Relaxed point defects in BaSnO3 (Pm-3m)

Each is one defect in a periodic cell, named by the atoms that it adds and removes. Nearby atoms may have rearranged, and its site needn't be the most stable one. Unless it was free, the lattice is the bulk crystal's, which may come from another functional.

O in place of one Ba atom (Ba11O37Sn12, charge -4), loosely relaxed in r2SCAN:
60
Lattice="4.1311 8.2623 4.1311 4.1311 4.1311 -8.2623 -4.1311 8.2623 -4.1311" pbc="T T T"
O -0.005 10.198 -10.191
O 4.136 4.158 -8.253
O 1.925 6.333 -8.257
O 2.086 10.32 -8.278
Ba -0.021 12.388 -8.317
O 2.078 14.472 -8.271
Sn 2.1 6.15 -6.238
O 2.04 8.256 -6.174
Sn -2.107 10.285 -6.166
Sn 2.071 10.316 -6.216
O 4.136 10.311 -6.213
O 0.005 10.351 -6.232
O 2.075 12.393 -6.208
Sn 2.077 14.47 -6.208
O 4.139 14.469 -6.225
O 2.041 16.532 -6.18
O 4.118 6.348 -6.048
Ba -0.049 8.233 -4.155
Ba -0.001 4.143 -4.131
O 2.043 6.22 -4.129
Ba 4.133 8.257 -4.133
O 6.044 10.19 -4.124
O 2.063 10.327 -4.137
O -1.9 10.47 -4.148
Ba 0.003 12.404 -4.135
Ba 4.185 12.411 -4.115
O 2.096 14.441 -4.143
Ba 4.141 16.522 -4.142
O 0.007 2.206 -2.21
O 0.014 14.325 -2.225
O 2.21 16.527 -2.217
O 2.101 4.125 -2.094
Sn -2.115 6.236 -2.128
Sn 2.055 6.186 -2.067
O 4.132 6.201 -2.066
O 2.056 8.264 -2.063
Sn -2.124 10.291 -2.127
O -0.002 10.343 -2.058
Sn 2.062 10.34 -2.057
Sn 6.238 10.374 -2.105
O -2.062 12.395 -2.071
O 2.09 12.4 -2.1
O 4.131 14.459 -2.073
O -0.006 6.185 -2.05
O 4.127 10.306 -2.045
Sn 2.033 14.504 -2.032
O -1.931 8.265 -1.943
O 6.051 12.392 -1.924
Ba 0.005 4.107 -0.005
O 2.054 6.184 -0.002
Ba 0.003 8.261 -0.005
Ba 4.149 8.276 0.043
O 2.049 10.341 0.006
O 6.197 10.326 -0.005
Ba -0.004 12.419 -0.014
O 2.199 14.327 -0.014
O 1.939 8.262 1.934
Sn 2.123 6.234 2.116
Sn 2.12 10.292 2.118
O 2.062 12.395 2.059

O in place of one Ba atom (Ba11O37Sn12, charge -3, atomic moments summing to 0.8 μB), loosely relaxed in r2SCAN:
60
Lattice="4.1311 8.2623 4.1311 4.1311 4.1311 -8.2623 -4.1311 8.2623 -4.1311" pbc="T T T"
O -0.006 10.209 -10.203
O 4.134 4.152 -8.256
Ba 0.002 8.267 -8.269
O 2.089 10.314 -8.274
Ba -0.009 12.375 -8.314
O 2.075 14.476 -8.27
O 0.001 6.197 -6.2
Sn 2.096 6.165 -6.238
O 2.041 8.26 -6.172
Sn -2.097 10.297 -6.172
O 0.006 10.344 -6.235
Sn 2.071 10.32 -6.214
O 4.134 10.311 -6.213
O 2.073 12.395 -6.207
Sn 2.08 14.468 -6.207
O 4.14 14.474 -6.223
O 2.037 16.527 -6.179
O 4.121 6.329 -6.054
O 2.039 6.212 -4.131
Ba -0.047 8.254 -4.148
Ba 4.134 8.267 -4.138
O 6.056 10.203 -4.124
O 2.066 10.328 -4.137
O -1.917 10.457 -4.148
Ba 0.001 12.389 -4.136
Ba 4.179 12.408 -4.127
O 2.096 14.447 -4.141
O 6.063 14.584 -4.131
O 0.008 2.191 -2.198
O 0.011 14.335 -2.216
O 2.163 16.526 -2.167
O 2.098 4.131 -2.096
Sn -2.114 6.233 -2.119
O -0.005 6.183 -2.054
Sn 2.056 6.189 -2.066
O 4.133 6.199 -2.069
O 2.06 8.263 -2.065
Sn -2.116 10.291 -2.123
O -0.001 10.347 -2.056
Sn 2.061 10.339 -2.06
Sn 6.231 10.361 -2.098
O 2.091 12.398 -2.101
O 4.126 10.315 -2.044
O 6.101 12.395 -1.974
Sn 2.037 14.493 -2.035
O -1.934 8.264 -1.943
Ba 0.003 4.106 -0.004
O 2.056 6.181 -0.003
Ba 0.001 8.265 -0.004
Ba 4.144 8.283 0.042
O 2.05 10.343 0.001
O 6.195 10.329 -0.004
Ba 0.001 12.417 -0.007
Ba 4.13 12.391 -0.003
O 2.196 14.338 -0.011
O 1.941 8.262 1.933
O 2.068 4.132 2.061
Sn 2.116 6.235 2.112
Sn 2.116 10.294 2.108
O 2.066 12.395 2.06
